Relaxed point defects in HgAlZn2LiS5 (P1)

Each is one defect in a periodic cell, named by the atoms that it adds and removes. Nearby atoms may have rearranged, and its site needn't be the most stable one. Unless it was free, the lattice is the bulk crystal's, which may come from another functional.

P in place of one S atom (Al5Hg5Li5PS24Zn10, charge +1), relaxed in r2SCAN+rVV10:
50
Lattice="-3.3476 7.5401 6.0114 8.9565 5.0036 0.0463 -3.4216 7.5609 -6.0768" pbc="T T T"
S 1.512 10.114 -5.197
Zn -0.326 8.598 -4.855
P -0.395 10.889 -4.418
S 5.569 11.004 -4.049
Li -3.357 10.54 -3.687
Li 3.255 10.668 -3.575
S -0.131 7.416 -2.958
S 2.261 12.753 -2.975
Al 0.205 12.033 -2.455
Al -2.276 6.986 -2.406
Al 4.516 7.127 -2.44
S -1.227 13.779 -2.068
S -3.341 8.915 -1.956
S 3.246 8.916 -1.976
S 1.058 3.818 -1.903
Zn -3.466 13.41 -1.369
Zn -1.159 3.488 -1.296
Zn 1.069 8.503 -1.265
Zn 3.429 13.594 -1.176
S -2.149 5.559 -0.663
S 4.633 5.736 -0.685
S 0.191 10.634 -0.664
S 2.384 15.706 -0.657
Hg 0.149 14.669 -0.201
Hg 8.762 5.023 0.039
Hg 4.306 10.111 0.003
Hg -2.294 10.098 0.053
Hg 2.134 5.046 0.179
S 1.002 7.185 0.601
S 7.8 7.197 0.637
S -3.437 12.234 0.567
S 3.279 12.261 0.679
Zn -1.122 6.569 1.193
Zn 5.664 6.635 1.239
Zn 1.161 11.604 1.271
Zn 3.398 16.689 1.257
S -2.239 8.453 1.959
S 4.478 8.48 1.971
S 0 13.536 1.983
Li 2.194 8.054 2.438
Li -2.273 13.004 2.441
Li 4.429 13.042 2.579
S -1.218 4.978 2.925
S 1.008 10.068 3.028
S 3.281 15.129 2.965
Al -1.12 9.534 3.581
Al 5.601 9.517 3.599
S 4.3 11.254 4.207
Zn 2.027 11.13 4.817
S -1.025 7.933 5.222

P in place of one S atom (Al5Hg5Li5PS24Zn10, charge +3), loosely relaxed in r2SCAN+rVV10:
50
Lattice="-3.3476 7.5401 6.0114 8.9565 5.0036 0.0463 -3.4216 7.5609 -6.0768" pbc="T T T"
S 1.638 9.961 -5.261
Zn -0.005 8.371 -4.983
P 0.348 11.391 -4.356
S 5.524 11.059 -4.037
Li -3.529 10.593 -3.618
Li 3.283 10.641 -3.517
S 1.805 12.639 -3.359
S -0.179 7.572 -2.936
Al 4.527 7.159 -2.516
Al -2.312 7.027 -2.408
Al -0.005 11.917 -2.096
S 3.24 8.911 -1.958
S -1.313 13.723 -2.005
S -3.384 8.961 -1.941
S 1.091 3.822 -1.84
Zn -1.169 3.517 -1.32
Zn -3.565 13.416 -1.335
Zn 1.128 8.417 -1.183
S 4.716 5.727 -0.81
Zn 3.603 13.794 -0.827
S -2.133 5.595 -0.68
S 2.349 15.73 -0.67
S 0.133 10.484 -0.47
Hg 0.173 14.653 -0.208
Hg 8.699 5.041 0.041
Hg 4.365 10.123 -0.03
Hg 2.27 5.011 0.068
Hg -2.426 10.115 0.207
S 1.057 7.081 0.648
S 7.817 7.242 0.626
S -3.473 12.292 0.624
S 3.194 12.21 0.665
Zn 5.639 6.816 1.018
Zn -1.099 6.58 1.183
Zn 3.355 16.761 1.277
Zn 1.09 11.613 1.377
S -2.253 8.421 2.002
S 4.438 8.508 1.951
S -0.061 13.561 1.974
Li 2.198 8 2.464
Li -2.339 13.071 2.539
Li 4.393 13.041 2.552
S -1.245 5.015 2.927
S 3.297 15.16 2.92
S 1.017 10.01 3.051
Al -1.112 9.526 3.594
Al 5.595 9.531 3.554
S 4.341 11.277 4.178
Zn 2.11 11.113 4.726
S -1.076 7.958 5.258

P in place of one S atom (Al5Hg5Li5PS24Zn10, charge +2, atomic moments summing to 0.6 μB), relaxed in r2SCAN+rVV10:
50
Lattice="-3.3476 7.5401 6.0114 8.9565 5.0036 0.0463 -3.4216 7.5609 -6.0768" pbc="T T T"
S 1.539 10.166 -5.179
Zn -0.272 8.585 -4.921
P -0.301 10.967 -4.481
S 5.58 10.988 -4.034
Li -3.486 10.55 -3.64
Li 3.291 10.666 -3.518
S -0.141 7.51 -2.966
S 2.29 12.754 -2.955
Al -2.276 6.999 -2.408
Al 4.51 7.11 -2.445
Al 0.237 12.065 -2.423
S 1.017 3.77 -1.961
S 3.25 8.893 -1.955
S -1.221 13.773 -2.045
S -3.33 8.927 -1.949
Zn -3.457 13.391 -1.353
Zn -1.215 3.48 -1.296
Zn 1.088 8.494 -1.216
Zn 3.454 13.603 -1.152
S -2.132 5.563 -0.674
S 4.633 5.703 -0.662
S 0.195 10.623 -0.674
S 2.399 15.708 -0.648
Hg 0.194 14.655 -0.193
Hg 2.106 5.071 -0.128
Hg 4.319 10.117 0.01
Hg 8.753 5.001 0.078
Hg -2.296 10.118 0.057
S 1.03 7.138 0.637
S 7.801 7.19 0.626
S -3.437 12.24 0.591
S 3.284 12.258 0.685
Zn -1.118 6.552 1.191
Zn 5.679 6.637 1.271
Zn 1.169 11.605 1.259
Zn 3.403 16.672 1.268
S -2.233 8.437 1.928
S 4.488 8.477 1.969
S -0.01 13.519 1.988
Li -2.288 13.063 2.438
Li 2.225 8.035 2.462
Li 4.444 13.03 2.576
S -1.23 4.998 2.943
S 1.008 10.044 3.002
S 3.272 15.098 2.965
Al -1.109 9.495 3.54
Al 5.599 9.511 3.606
S 4.311 11.256 4.217
Zn 2.052 11.118 4.734
S -1.028 7.935 5.208

P in place of one S atom (Al5Hg5Li5PS24Zn10, atomic moments summing to 0.5 μB), loosely relaxed in r2SCAN+rVV10:
50
Lattice="-3.3476 7.5401 6.0114 8.9565 5.0036 0.0463 -3.4216 7.5609 -6.0768" pbc="T T T"
S 2.042 9.731 -5.405
Zn -0.064 8.926 -4.876
P -0.959 10.939 -4.131
S 5.601 10.993 -4.067
Li -3.496 10.548 -3.659
Li 3.294 10.588 -3.583
S -0.096 7.497 -3.046
S 2.159 12.639 -3.042
Al -2.222 7.015 -2.464
Al 4.496 7.027 -2.418
Al 0.069 12.091 -2.385
S -3.399 8.877 -1.974
S 1.069 3.833 -1.916
S 3.28 8.858 -1.942
S -1.214 13.89 -1.948
Zn -1.144 3.476 -1.312
Zn 1.063 8.511 -1.293
Zn -3.437 13.489 -1.336
Zn 3.326 13.544 -1.249
S -2.096 5.585 -0.703
S 4.595 5.598 -0.657
S 2.368 15.653 -0.693
S 0.186 10.633 -0.645
Hg 8.872 5.04 0.029
Hg -2.306 10.116 -0.013
Hg 4.369 10.098 -0.006
Hg -0.126 15.162 -0.018
Hg 2.087 5.018 0.232
S 1.023 7.226 0.586
S 7.757 7.169 0.616
S -3.455 12.231 0.57
S 3.299 12.241 0.631
Zn -1.093 6.602 1.181
Zn 5.628 6.573 1.222
Zn 1.178 11.626 1.245
Zn 3.374 16.631 1.212
S -2.212 8.488 1.94
S 0.04 13.53 1.934
S 4.518 8.475 1.967
Li -2.239 13.037 2.426
Li 2.214 8.048 2.45
Li 4.456 13.078 2.499
S -1.198 5.042 2.944
S 1.036 10.082 2.997
S 3.254 15.108 2.981
Al 5.639 9.517 3.61
Al -1.087 9.555 3.572
S 4.4 11.321 4.131
Zn 2.161 11.023 4.798
S -0.954 8.04 5.28

P in place of one S atom (Al10Hg10Li10PS49Zn20, charge -1), relaxed in r2SCAN+rVV10:
100
Lattice="8.998 -10.0793 0.0708 -4.425 5.0188 12.0529 -10.1079 -7.504 -6.0932" pbc="T T T"
S -2.291 -15.404 -5.399
S -6.786 -10.37 -5.443
S -3.289 -9.1 -4.081
Li -5.591 -9.52 -3.596
Li -1.093 -14.576 -3.533
S -6.796 -7.512 -3.087
S -2.293 -12.534 -3.038
Al -4.403 -13.076 -2.453
Al -8.911 -8.002 -2.478
Al 2.33 -13.08 -2.411
Al -2.153 -8.072 -2.434
S -5.622 -11.257 -1.952
S 1.077 -11.246 -1.939
S -3.382 -6.269 -1.943
S -10.131 -6.207 -1.935
Zn -5.65 -6.535 -1.269
Zn -1.12 -11.643 -1.219
Zn 5.598 -11.635 -1.198
Zn 1.1 -6.594 -1.225
S -2.029 -9.502 -0.668
S 0.186 -4.465 -0.663
P -6.413 -4.438 -0.714
S 4.677 -9.502 -0.63
Hg -8.73 -4.849 -0.148
Hg 2.165 -10.062 0.023
Hg -4.529 -10.014 -0.009
Hg -2.361 -4.954 -0.036
Hg 8.927 -10.032 0.072
S -1.158 -12.954 0.637
S -5.638 -7.895 0.598
S -3.366 -2.801 0.649
S 1.092 -7.897 0.655
Zn -3.267 -13.533 1.227
Zn -1.045 -8.492 1.232
Zn -7.778 -8.433 1.204
Zn -5.534 -3.466 1.168
Zn 1.189 -3.472 1.232
Zn 5.685 -8.52 1.268
S -8.902 -6.547 1.917
S -4.386 -11.632 1.97
S 2.354 -11.631 2.029
S -2.154 -6.583 1.959
S 4.574 -6.613 2
S 0.086 -1.571 1.976
Li -4.462 -7.008 2.437
Li 0.04 -12.074 2.462
Li 2.275 -7.033 2.499
Li -2.2 -1.971 2.498
S -1.146 -10.028 3.009
S -5.64 -4.981 2.999
S 1.082 -4.997 3.013
S -3.422 0.048 2.99
Al -7.757 -5.541 3.55
Al -3.256 -10.578 3.6
Al -1.031 -5.543 3.602
Al -5.53 -0.496 3.585
S -4.485 -8.757 4.083
S -8.98 -3.716 4.07
S -2.251 -3.727 4.123
S 2.24 -8.759 4.16
Zn -11.2 -4.05 4.727
Zn -6.704 -9.095 4.763
Zn 0.015 -9.115 4.811
Zn -4.482 -4.072 4.779
Zn 2.257 -4.065 4.798
Zn -2.227 0.958 4.779
S -7.605 -6.966 5.331
S -12.107 -1.921 5.301
S -5.386 -1.934 5.348
S -0.882 -6.976 5.365
S 5.832 -6.998 5.41
S 1.352 -1.944 5.376
Hg -3.391 -7.497 6.009
Hg -7.89 -2.456 5.99
Hg -1.128 -2.444 6.027
Hg 3.349 -7.499 6.08
S -8.994 -0.324 6.63
S -4.486 -5.365 6.662
S 2.253 -5.356 6.684
S -2.268 -0.335 6.669
Zn -6.613 -5.989 7.239
Zn -11.125 -0.936 7.229
Zn 0.126 -5.975 7.263
Zn -4.393 -0.949 7.254
S -3.235 -9.095 7.977
S -0.991 -4.075 8.005
S -5.511 0.952 7.986
Li -3.284 -4.501 8.487
Li -7.816 0.524 8.495
Li -1.059 0.513 8.507
Li 3.426 -4.523 8.55
S 0.023 -7.486 9.026
S -4.476 -2.49 9.02
S -2.269 2.53 9.034
S 2.23 -2.494 9.061
Al -4.375 1.988 9.629
Al 0.126 -3.047 9.662
S 3.406 -6.265 10.192
S -1.103 -1.229 10.16
Hg 0.017 0.029 12.068
